Relaxed crystal structures

CuAlO(AsO4) (P21/c), relaxed in r2SCAN:
{"group": "P2_1/c", "cell": {"a": 7.331, "b": 10.206, "c": 5.642, "beta": 100.26}, "sites": [["Cu", "4e", 0.0395, 0.1403, 0.0898], ["Al", "4e", 0.3535, 0.178, 0.5632], ["As", "4e", 0.2267, 0.6099, 0.9222], ["O", "4e", 0.0678, 0.6941, 0.0416], ["O", "4e", 0.1279, 0.5406, 0.6533], ["O", "4e", 0.2632, 0.2224, 0.2661], ["O", "4e", 0.3045, 0.0125, 0.6131], ["O", "4e", 0.405, 0.7032, 0.8757]]}

Co2AlO4 (Imma), relaxed in r2SCAN+U:
{"group": "Imma", "cell": {"a": 5.706, "b": 5.75, "c": 8.087}, "sites": [["Co", "4a", 0, 0, 0], ["Co", "4e", 0, 0.25, 0.6271], ["Al", "4c", 0.25, 0.25, 0.25], ["O", "8h", 0, 0.0308, 0.2379], ["O", "8i", 0.2238, 0.25, 0.0157]]}

NiGaAlO4 (P4122), relaxed in r2SCAN:
{"group": "P4_122", "cell": {"a": 5.767, "c": 8.091}, "sites": [["Ni", "4a", 0, 0.2485, 0], ["Al", "4b", 0.5, 0.247, 0], ["Ga", "4c", 0.2539, 0.2539, 0.375], ["O", "8d", 0.9817, 0.7339, 0.2468], ["O", "8d", 0.5143, 0.266, 0.2353]]}
